Relaxed structures from a DFT study of interstitial O near the interface of amorphous HfO2 on amorphous InGaZnO4

They can include metastable forms and reference structures, such as a clean host or a free molecule. Learned potentials proposed many of the starting structures, and made any amorphous part.

A periodic cell (Ga20Hf40In20O161Zn20, charge -1, net moment 1 μB), relaxed in r2SCAN:
261
Lattice="11 0 0 0 11 0 0 0 26.3517" pbc="T T T"
O 7.922 0.996 0.058
O 6.109 8.359 0.093
In 1.765 9.295 0.248
O 4.427 5.687 0.448
O 5.215 0.067 0.47
Ga 0.913 4.346 0.721
O 3.488 8.254 0.679
O 10.374 5.568 0.825
In 9.537 2.166 0.899
Zn 5.267 2.006 1.012
O 0.249 7.941 1.113
O 7.645 9.765 1.534
Zn 7.017 7.507 1.614
O 7.214 5.429 1.701
In 4.873 9.573 1.839
In 9.727 9.587 1.846
O 0.784 10.289 1.848
In 1.908 1.047 1.914
O 0.835 2.88 2.013
O 1.87 5.409 1.966
Zn 7.303 0.594 2.065
O 3.693 2.156 2.195
Ga 9.035 5.513 2.212
In 3.686 6.602 2.212
O 6.678 2.436 2.348
O 8.838 7.465 2.275
Ga 0.703 6.802 2.497
O 9.3 0.839 2.627
O 9.261 3.662 2.643
O 5.402 7.764 2.789
O 3.23 10.463 2.836
Zn 2.966 3.772 2.894
Zn 6.223 4.219 2.942
O 2.025 7.861 3.146
O 5.868 10.886 3.393
O 4.518 4.902 3.459
O 10.487 5.943 3.616
Ga 1.642 9.647 3.594
Zn 4.25 0.952 3.729
In 0.131 3.865 3.799
Zn 8.167 2.481 3.879
O 10.372 9.322 3.914
O 1.244 0.666 4.085
O 7.679 6.045 4.506
In 9.152 7.638 4.489
In 10.21 0.41 4.594
O 2.021 4.059 4.573
In 5.825 7.269 4.785
Ga 6.858 10.435 4.848
O 3.717 6.911 4.947
O 6.758 3.341 5.01
O 7.338 8.715 4.966
O 8.179 0.745 5.214
O 10.193 2.673 5.186
O 3.754 1.787 5.381
O 2.124 9.519 5.443
In 3.67 4.894 5.525
Ga 7.278 4.878 5.875
In 2.035 0.699 6.102
Zn 5.432 2.212 6.087
Ga 3.051 8.094 6.148
O 5.98 0.135 6.32
O 5.67 5.691 6.325
O 9.964 7.587 6.418
O 10.986 10.813 6.489
O 4.796 8.548 6.753
Zn 0.419 8.877 6.771
Ga 10.611 3.125 6.937
Ga 7.73 1.002 7.102
O 8.408 4.935 7.314
O 0.106 4.84 7.355
O 1.835 7.524 7.375
O 3.273 4.604 7.525
Ga 9.793 6.171 7.53
Ga 4.909 10.22 7.527
O 0.992 2.011 7.598
O 9.179 2.213 7.741
O 6.46 2.269 7.718
O 3.179 10.851 7.736
Zn 5.649 7.033 7.773
O 8.479 10.603 8.024
Zn 1.727 5.716 8.081
In 10.386 0.46 8.447
O 7.254 7.337 8.739
O 0.642 9.655 8.821
In 7.808 3.542 8.898
Ga 4.255 4.657 9.132
O 5.795 10.543 9.073
Zn 1.968 2.454 9.166
O 10.354 6.789 9.229
O 4.513 6.611 9.277
In 7.565 9.27 9.324
Ga 2.39 10.196 9.297
Zn 5.486 1.53 9.494
O 3.864 2.837 9.592
O 6.104 4.606 9.581
O 2.407 5.583 10.019
Ga 10.92 8.437 10.025
O 3.624 9.112 10.09
O 2.013 0.658 10.303
O 7.223 2.077 10.344
O 10.107 1.032 10.401
O 9.226 4.085 10.358
Ga 3.166 7.311 10.528
In 6.292 6.572 10.627
O 9.312 9.114 10.578
Ga 9.681 5.827 10.673
O 1.235 3.063 10.907
O 1.384 8.031 11.075
O 6.456 8.831 11.111
Ga 4.951 9.966 11.196
O 4.893 0.822 11.275
O 8.251 6.556 11.495
Zn 0.574 0.469 11.647
In 8.427 0.886 11.592
In 3.226 1.983 11.628
Ga 1.796 4.718 11.563
Zn 6.578 3.246 11.761
O 0.079 5.439 11.82
O 4.403 6.938 11.932
In 10.322 3.324 12.032
O 3.417 4.041 12.22
O 6.162 4.962 12.351
In 8.56 8.463 12.507
O 0.135 9.905 12.656
Ga 4.441 5.373 12.908
O 10.345 1.505 13.02
Ga 0.977 8.283 12.966
O 4.375 9.677 12.951
O 8.049 10.475 13.015
O 7.287 2.031 13.058
O 2.248 1.062 13.244
O 1.987 6.629 13.373
O 10.328 7.478 13.431
Zn 7.638 5.748 13.47
O 0.943 3.831 13.552
Zn 5.53 8.374 13.649
O 9.317 4.585 13.681
O 7.202 7.6 13.796
Zn 9.985 10.646 13.988
Hf 0.147 5.697 14.091
Zn 3.052 10.43 14.087
Hf 1.047 2.089 14.572
Hf 7.063 0.883 14.683
O 4.247 5.438 14.74
O 1.817 8.826 14.665
O 7.015 4.754 15.104
Hf 2.973 7.174 15.237
O 5.22 2.119 15.324
O 8.619 10.762 15.439
O 0.307 0.272 15.521
O 4.761 8.105 15.469
O 10.378 2.718 15.613
Hf 8.833 4.13 15.717
O 1.598 5.764 15.739
O 5.832 10.632 15.747
Hf 5.292 4.052 15.836
O 7.933 2.195 15.903
O 10.105 5.762 15.86
O 2.276 2.637 15.973
O 2.941 10.761 16.009
Hf 9.601 1.101 16.556
Hf 1.195 9.733 16.72
Hf 4.445 0.817 16.79
Hf 5.996 8.923 16.937
O 7.597 7.7 16.987
O 2.392 7.913 17.126
O 10.725 8.166 17.101
Hf 0.513 6.271 17.36
O 4.117 4.026 17.477
O 0.193 4.164 17.619
O 6.45 4.253 17.573
O 8.563 4.766 17.693
Hf 2.1 3.392 17.788
O 10.222 10.571 17.825
O 5.926 1.463 18.104
O 5.201 7.46 18.12
Hf 9.026 8.711 18.174
O 4.733 10.075 18.231
O 3.407 1.822 18.327
O 7.433 10.002 18.332
O 9.298 1.929 18.387
Hf 6.857 6.155 18.352
O 1.966 10.256 18.445
O 2.142 5.377 18.605
Hf 3.456 8.505 19.002
O 1.004 2.143 19.082
Hf 5.276 3.218 19.136
Hf 10.051 3.683 19.21
O 10.587 6.067 19.286
O 8.211 7.219 19.391
Hf 9.896 0.421 19.725
Hf 6.365 0.298 19.752
Hf 2.554 0.76 19.842
O 5.76 5.317 19.785
O 1.621 7.833 19.759
O 10.024 9.164 19.942
O 6.866 2.457 20.249
O 8.602 4.649 20.306
Hf 1.411 5.856 20.385
O 4.615 1.203 20.455
O 3.063 9.88 20.621
O 8.197 0.059 20.749
O 4.227 7.582 20.678
O 0.605 0.182 20.799
O 4.153 3.761 20.759
O 0.405 4.145 20.826
O 9.73 2.217 20.852
Hf 9.315 6.447 20.954
Hf 0.771 9.114 21.123
O 6.066 9.857 21.431
O 2.35 1.984 21.521
Hf 4.694 5.669 21.577
Hf 7.713 3.492 21.758
O 0.15 7.035 21.776
Hf 0.459 2.318 21.908
O 8.09 7.728 21.931
O 2.569 5.897 22.016
O 6.57 5.15 22.247
Hf 4.247 9.156 22.247
Hf 4.224 2.294 22.327
Hf 7.972 9.698 22.353
O 2.129 8.657 22.631
O 10.136 9.538 22.585
O 4.079 0.168 22.85
O 8.977 5.366 22.766
O 6.268 2.412 22.899
O 5.16 7.323 23.079
O 4.213 4.25 23.204
O 8.81 2.805 23.36
O 0.622 0.83 23.489
Hf 7.261 6.65 23.533
Hf 1.584 6.929 23.469
O 0.493 3.417 23.581
O 8.532 0.06 23.98
O 7.269 8.73 24.075
O 3.343 2.094 24.335
Hf 9.735 4.379 24.417
Hf 10.422 10.425 24.393
O 4.021 9.206 24.512
O 6.149 0.289 24.578
Hf 7.354 1.963 24.602
O 0.124 6.009 24.587
O 2.999 6.3 24.715
Hf 4.158 0.192 24.867
O 5.933 5.782 24.896
O 0.637 8.621 24.9
Hf 1.256 2.03 25.03
O 8.559 6.298 25.148
Hf 4.04 4.307 25.168
Hf 4.633 7.374 25.334
O 8.28 3.57 25.695
O 5.617 3.053 25.756
Hf 7.289 9.983 25.768
Hf 10.184 7.264 25.855
O 9.314 9.225 25.902
O 10.825 0.777 25.955
O 10.797 3.294 25.956
O 2.301 3.679 26.023
O 2.415 0.353 26.114
Zn 6.836 4.759 26.29

A periodic cell (Ga20Hf40In20O161Zn20), relaxed in r2SCAN:
261
Lattice="11 0 0 0 11 0 0 0 26.3517" pbc="T T T"
O 7.922 0.983 0.055
O 6.118 8.345 0.088
In 1.764 9.278 0.267
O 4.429 5.677 0.449
O 5.219 0.049 0.469
Ga 0.91 4.334 0.733
O 3.497 8.246 0.679
O 10.363 5.551 0.817
In 9.521 2.158 0.916
Zn 5.274 1.992 1.017
O 0.248 7.927 1.115
O 7.649 9.759 1.53
Zn 7.02 7.5 1.619
O 7.215 5.421 1.7
In 1.912 1.037 1.941
In 4.871 9.569 1.852
In 9.728 9.576 1.857
O 0.785 10.279 1.857
O 0.849 2.875 2.029
O 1.868 5.407 1.965
Zn 7.305 0.582 2.079
O 3.702 2.146 2.201
Ga 9.035 5.507 2.22
In 3.688 6.594 2.217
O 6.69 2.429 2.345
O 8.841 7.461 2.276
Ga 0.708 6.799 2.507
O 9.3 0.826 2.633
O 9.265 3.655 2.647
O 5.404 7.758 2.787
O 3.231 10.456 2.85
Zn 2.967 3.76 2.901
Zn 6.224 4.211 2.946
O 2.031 7.858 3.146
O 5.872 10.879 3.402
O 4.518 4.901 3.458
O 10.487 5.938 3.616
Ga 1.638 9.639 3.606
Zn 4.257 0.946 3.739
In 0.135 3.863 3.807
Zn 8.17 2.482 3.891
O 10.379 9.317 3.923
O 1.242 0.667 4.09
O 7.681 6.045 4.499
In 9.155 7.636 4.496
In 10.21 0.408 4.603
O 2.024 4.061 4.579
In 5.829 7.27 4.783
Ga 6.859 10.434 4.863
O 6.757 3.346 5.01
O 3.721 6.92 4.955
O 7.341 8.714 4.973
O 8.18 0.747 5.221
O 10.19 2.678 5.193
O 3.757 1.788 5.384
In 3.674 4.901 5.522
O 2.121 9.524 5.451
Ga 7.281 4.883 5.873
In 2.034 0.706 6.103
Zn 5.434 2.217 6.091
Ga 3.054 8.103 6.157
O 5.987 0.139 6.335
O 5.673 5.698 6.327
O 9.968 7.597 6.424
O 10.986 10.825 6.499
O 4.795 8.562 6.764
Zn 0.418 8.89 6.776
Ga 10.614 3.143 6.939
Ga 7.735 1.013 7.106
O 8.416 4.946 7.307
O 0.108 4.855 7.369
O 1.839 7.548 7.393
O 3.274 4.615 7.524
Ga 9.793 6.186 7.54
Ga 4.905 10.232 7.539
O 0.993 2.023 7.599
O 9.185 2.227 7.745
O 6.464 2.278 7.721
O 3.178 10.872 7.743
Zn 5.654 7.047 7.767
Zn 1.73 5.735 8.074
O 8.485 10.631 8.051
In 10.393 0.488 8.459
O 7.259 7.358 8.734
O 0.632 9.681 8.836
In 7.817 3.556 8.888
Zn 1.999 2.473 9.141
Ga 4.279 4.674 9.109
O 5.787 10.556 9.092
O 10.339 6.815 9.242
O 4.52 6.627 9.284
In 7.564 9.287 9.328
Ga 2.384 10.216 9.298
Zn 5.495 1.552 9.493
O 6.122 4.632 9.543
O 3.879 2.862 9.595
O 2.399 5.628 10.009
Ga 10.909 8.46 10.034
O 3.62 9.133 10.089
O 2.018 0.676 10.312
O 7.23 2.097 10.347
O 10.122 1.086 10.423
O 9.231 4.105 10.351
Ga 3.161 7.34 10.523
In 6.296 6.591 10.605
O 9.305 9.152 10.597
Ga 9.681 5.843 10.684
O 1.253 3.089 10.879
O 1.372 8.055 11.088
O 6.454 8.844 11.119
Ga 4.954 9.996 11.183
O 4.909 0.855 11.286
Ga 1.795 4.749 11.529
O 8.248 6.578 11.501
In 8.424 0.89 11.581
In 3.231 2.004 11.623
Zn 0.588 0.462 11.659
Zn 6.593 3.261 11.767
O 0.081 5.446 11.827
O 4.384 6.982 11.948
In 10.358 3.291 11.964
O 3.391 4.062 12.224
O 6.132 4.987 12.296
In 8.547 8.487 12.518
O 0.111 9.91 12.667
Ga 4.421 5.4 12.879
O 4.373 9.709 12.942
O 10.379 1.516 13.039
Ga 0.956 8.292 12.973
O 8.026 10.504 13.024
O 7.337 2.072 13.067
O 2.252 1.079 13.245
Zn 7.604 5.777 13.417
O 1.961 6.647 13.391
O 10.308 7.479 13.454
O 0.922 3.836 13.562
O 9.299 4.588 13.616
Zn 5.499 8.363 13.603
O 7.183 7.617 13.802
Zn 9.992 10.678 14.001
Hf 0.137 5.697 14.086
Zn 3.06 10.449 14.089
Hf 1.064 2.103 14.574
Hf 7.076 0.876 14.655
O 4.209 5.447 14.717
O 1.803 8.85 14.672
O 6.956 4.673 14.977
Hf 2.948 7.198 15.238
O 5.205 2.121 15.276
O 8.626 10.767 15.444
O 0.314 0.294 15.544
Hf 8.813 4.079 15.543
O 4.742 8.119 15.451
O 10.374 2.712 15.606
O 1.567 5.778 15.742
O 5.823 10.662 15.729
Hf 5.254 4.052 15.752
O 7.924 2.187 15.911
O 10.051 5.68 15.891
O 2.33 2.688 15.958
O 2.938 10.785 16.014
Hf 9.599 1.112 16.576
Hf 1.189 9.739 16.72
Hf 4.441 0.857 16.776
Hf 5.96 8.975 16.902
O 7.546 7.746 16.986
O 2.382 7.934 17.126
O 10.704 8.138 17.1
Hf 0.482 6.243 17.362
O 4.263 4.035 17.5
O 6.587 4.321 17.508
O 8.019 4.731 17.456
O 0.19 4.133 17.624
Hf 2.144 3.425 17.778
O 10.217 10.554 17.823
O 5.93 1.473 18.099
O 5.144 7.518 18.117
Hf 9.012 8.716 18.156
O 4.727 10.109 18.218
O 3.421 1.858 18.335
O 7.434 10.027 18.335
O 9.343 1.926 18.422
Hf 6.739 6.269 18.387
O 1.967 10.271 18.441
O 2.158 5.38 18.595
Hf 3.427 8.534 19.006
O 1.052 2.196 19.09
Hf 5.251 3.158 19.209
Hf 10.23 3.601 19.313
O 10.602 5.995 19.296
O 8.206 7.186 19.367
Hf 6.372 0.278 19.748
Hf 9.878 0.381 19.743
Hf 2.564 0.761 19.843
O 5.729 5.282 19.774
O 1.601 7.838 19.76
O 9.993 9.148 19.939
O 6.882 2.45 20.248
O 8.662 4.571 20.242
O 4.63 1.231 20.443
Hf 1.437 5.866 20.398
O 3.093 9.892 20.615
O 4.206 7.562 20.665
O 8.186 0.057 20.768
O 0.615 0.157 20.778
O 4.12 3.745 20.789
O 9.794 2.162 20.893
O 0.494 4.114 20.893
Hf 9.313 6.394 20.944
Hf 0.741 9.1 21.142
O 6.066 9.832 21.409
O 2.366 1.931 21.545
Hf 4.683 5.661 21.596
Hf 7.737 3.488 21.759
O 0.14 7.006 21.765
O 8.104 7.697 21.92
Hf 0.491 2.259 21.983
O 2.573 5.898 22.036
O 6.58 5.14 22.218
Hf 4.247 9.145 22.246
Hf 4.232 2.283 22.364
Hf 7.971 9.67 22.355
O 2.121 8.65 22.616
O 10.137 9.522 22.584
O 8.984 5.306 22.73
O 4.104 0.154 22.851
O 6.282 2.41 22.892
O 5.161 7.3 23.064
O 4.221 4.241 23.222
O 8.824 2.779 23.363
O 0.651 0.787 23.518
Hf 7.259 6.633 23.526
Hf 1.583 6.927 23.492
O 0.512 3.382 23.625
O 8.533 0.032 23.98
O 7.26 8.71 24.062
O 3.348 2.071 24.347
Hf 9.741 4.353 24.428
Hf 10.418 10.398 24.414
O 4.022 9.184 24.5
O 6.151 0.278 24.578
Hf 7.357 1.949 24.603
O 0.124 5.988 24.582
O 2.998 6.294 24.723
Hf 4.161 0.168 24.876
O 5.938 5.772 24.893
O 0.642 8.595 24.904
Hf 1.263 1.999 25.076
O 8.57 6.272 25.114
Hf 4.039 4.297 25.19
Hf 4.64 7.363 25.342
O 8.278 3.558 25.691
O 5.618 3.042 25.759
Hf 7.289 9.972 25.772
Hf 10.183 7.242 25.859
O 9.309 9.196 25.896
O 10.816 0.746 25.965
O 10.792 3.269 25.978
O 2.302 3.659 26.039
O 2.418 0.335 26.127
Zn 6.835 4.745 26.294

A periodic cell (Ga20Hf40In20O161Zn20, charge +2), relaxed in r2SCAN:
261
Lattice="11 0 0 0 11 0 0 0 26.3517" pbc="T T T"
O 7.855 1.037 0.032
O 6.044 8.38 0.086
In 1.705 9.303 0.268
O 4.356 5.709 0.446
O 5.161 0.078 0.461
Ga 0.817 4.346 0.745
O 3.427 8.263 0.687
In 9.482 2.175 0.92
O 10.313 5.582 0.889
Zn 5.218 2.023 1.018
O 0.202 7.948 1.128
O 7.589 9.782 1.526
Zn 6.967 7.524 1.615
O 7.157 5.441 1.704
In 4.823 9.575 1.839
In 1.852 1.046 1.934
In 9.67 9.587 1.877
O 0.72 10.298 1.851
O 0.728 2.85 2.002
O 1.813 5.38 1.99
Zn 7.248 0.6 2.065
O 3.639 2.15 2.198
O 6.647 2.435 2.309
Ga 8.962 5.521 2.278
In 3.624 6.595 2.257
O 8.787 7.478 2.28
Ga 0.643 6.785 2.501
O 9.247 0.837 2.634
O 9.206 3.666 2.673
O 5.349 7.758 2.788
O 3.179 10.445 2.834
Zn 2.918 3.768 2.897
Zn 6.181 4.199 2.916
O 1.977 7.841 3.145
O 4.484 4.865 3.444
O 5.825 10.88 3.383
Ga 1.593 9.623 3.599
Zn 4.195 0.932 3.728
O 10.44 5.945 3.652
In 0.087 3.858 3.816
Zn 8.134 2.442 3.861
O 10.339 9.305 3.931
O 1.225 0.616 4.107
O 7.676 6.011 4.505
In 9.131 7.627 4.528
In 10.194 0.392 4.607
O 1.982 4.011 4.59
In 5.791 7.216 4.763
Ga 6.84 10.402 4.813
O 3.67 6.807 4.927
O 6.738 3.299 4.981
O 7.304 8.678 4.964
O 8.168 0.705 5.208
O 10.202 2.626 5.208
O 3.716 1.738 5.399
In 3.659 4.792 5.542
O 2.067 9.43 5.456
Ga 7.269 4.822 5.854
In 2.024 0.618 6.12
Zn 5.414 2.173 6.054
Ga 3.002 7.992 6.117
O 5.967 0.112 6.281
O 5.645 5.609 6.293
O 9.939 7.535 6.475
O 10.973 10.747 6.499
O 4.774 8.465 6.664
Zn 0.422 8.806 6.778
Ga 10.639 3.045 6.954
Ga 7.731 0.978 7.077
O 0.086 4.763 7.409
O 8.346 4.897 7.351
O 1.846 7.412 7.412
Ga 4.897 10.141 7.423
O 1.005 1.922 7.641
O 3.298 4.43 7.563
Ga 9.777 6.093 7.554
O 6.461 2.256 7.667
Zn 5.571 6.962 7.7
O 3.167 10.706 7.731
O 9.19 2.168 7.769
O 8.478 10.598 8.046
Zn 1.766 5.573 8.055
In 10.415 0.388 8.438
O 7.196 7.263 8.678
O 0.668 9.557 8.845
In 7.769 3.47 8.867
O 5.787 10.404 8.97
Zn 2.029 2.276 9.203
Ga 4.212 4.514 9.236
O 4.468 6.452 9.181
In 7.551 9.194 9.218
O 10.25 6.661 9.303
Ga 2.455 10.013 9.315
Zn 5.463 1.298 9.463
O 3.95 2.649 9.603
O 6.087 4.503 9.967
Ga 10.923 8.315 10.005
O 2.411 5.332 10.085
O 7.119 1.966 10.243
O 3.657 8.93 10.198
O 2.188 0.49 10.323
O 10.096 0.946 10.401
In 6.298 6.617 10.532
Ga 3.148 7.101 10.48
O 9.311 9.042 10.542
O 8.959 3.97 10.574
Ga 9.61 5.686 10.744
O 1.295 2.746 10.985
O 1.386 7.835 11.033
O 6.553 8.757 11.096
In 8.283 0.648 11.272
O 5.058 0.544 11.373
Ga 4.956 9.703 11.38
Zn 0.65 0.614 11.538
In 3.442 1.817 11.609
Zn 6.83 3.398 11.622
Ga 1.718 4.401 11.625
O 8.165 6.418 11.607
O 4.51 6.706 11.779
O 10.986 5.203 11.877
O 3.48 3.892 12.211
In 9.917 3.219 12.369
In 8.588 8.427 12.442
O 0.383 9.954 12.573
O 7.972 2.176 12.815
Ga 4.475 5.258 12.838
Ga 1.094 8.3 12.901
O 8.058 10.492 12.941
O 6.223 4.535 13.102
O 10.749 1.522 13.182
O 4.508 9.325 13.154
O 10.425 7.492 13.313
O 2.655 1.03 13.371
O 2.032 6.687 13.437
O 1.122 3.921 13.597
Zn 7.776 5.817 13.67
O 7.421 7.657 13.932
Zn 10.276 10.662 13.909
O 9.36 4.596 13.96
Hf 0.206 5.747 14.081
Zn 6.064 8.883 14.17
Zn 3.302 10.377 14.176
Hf 1.349 2.112 14.435
Hf 7.431 0.976 14.465
O 4.312 5.496 14.685
O 5.627 2.095 14.835
O 1.96 8.852 14.752
Hf 5.719 4.111 15.23
Hf 3.003 7.081 15.249
O 8.966 10.871 15.309
O 6.226 10.528 15.418
O 0.659 0.309 15.536
O 8.327 2.34 15.688
O 4.894 8.071 15.747
O 7.29 5.178 15.782
O 1.674 5.692 15.808
O 2.715 2.62 15.877
O 10.945 2.77 15.868
O 10.216 6.001 15.89
Hf 9.281 4.189 16.105
O 3.399 10.789 16.097
Hf 9.931 1.118 16.538
Hf 4.432 1.459 16.475
O 5.019 6.969 16.713
Hf 1.385 9.748 16.67
O 7.547 8.157 16.946
O 5.115 3.541 16.988
O 10.869 8.269 17.084
O 2.447 7.852 17.171
Hf 6.217 9.661 17.258
Hf 0.623 6.407 17.439
Hf 1.779 3.364 17.542
O 10.948 4.332 17.614
Hf 7.126 6.139 17.833
O 10.414 10.604 17.818
O 5.753 0.92 17.876
O 8.48 4.632 17.894
O 5.165 7.662 17.954
Hf 9.159 8.767 18.11
O 9.291 1.961 18.284
O 3.425 2.235 18.335
O 2.232 10.299 18.367
O 7.79 10.318 18.421
O 2.129 5.177 18.578
O 0.958 2.03 18.725
O 5.899 5.147 18.955
O 5.093 9.787 18.988
Hf 5.195 3.267 19.105
O 8.253 7.177 19.138
Hf 3.389 8.569 19.105
Hf 9.878 3.735 19.277
O 10.594 6.13 19.301
Hf 9.693 0.428 19.665
Hf 2.497 0.868 19.731
O 1.554 7.824 19.739
Hf 6.21 0.27 19.963
O 9.945 9.139 19.955
O 6.791 2.483 20.083
O 4.511 1.306 20.436
Hf 1.353 5.805 20.395
O 8.594 4.714 20.453
O 0.506 0.232 20.654
O 0.383 4.074 20.741
O 4.135 7.518 20.672
O 2.891 9.951 20.687
O 9.672 2.2 20.773
O 4.272 3.973 20.751
O 8.092 0.118 20.875
Hf 9.225 6.588 20.923
Hf 0.712 9.166 21.136
O 2.248 2.107 21.384
O 5.959 9.96 21.608
Hf 7.488 3.554 21.717
Hf 4.499 5.784 21.801
O 0.075 7.038 21.765
O 7.919 7.802 21.833
Hf 0.348 2.266 21.91
O 6.443 5.262 22.116
O 2.414 5.897 22.08
Hf 4.099 9.269 22.341
Hf 4.077 2.368 22.351
Hf 7.917 9.746 22.411
O 10.094 9.555 22.58
O 2.033 8.677 22.653
O 6.108 2.437 22.832
O 8.861 5.55 22.824
O 3.95 0.256 22.866
O 5.03 7.41 23.132
O 8.632 2.894 23.261
O 4.078 4.3 23.251
O 0.582 0.826 23.464
O 0.348 3.409 23.549
Hf 7.207 6.71 23.544
Hf 1.433 6.974 23.534
O 8.494 0.086 24
O 7.266 8.725 24.102
O 3.224 2.142 24.315
Hf 9.623 4.403 24.383
Hf 10.372 10.424 24.421
O 3.925 9.287 24.532
O 6.085 0.3 24.551
Hf 7.244 1.997 24.594
O 10.998 6.018 24.624
O 2.893 6.357 24.728
Hf 4.086 0.269 24.912
O 5.841 5.806 24.85
O 0.562 8.611 24.918
Hf 1.159 2.062 25.033
Hf 3.958 4.335 25.241
O 8.429 6.313 25.234
Hf 4.541 7.414 25.36
O 8.179 3.591 25.638
O 5.516 3.025 25.711
Hf 7.234 10.017 25.786
O 10.754 0.799 25.931
O 10.691 3.331 25.943
Hf 10.08 7.265 25.921
O 9.261 9.248 25.921
O 2.208 3.695 26.036
O 2.34 0.392 26.124
Zn 6.845 4.883 26.249
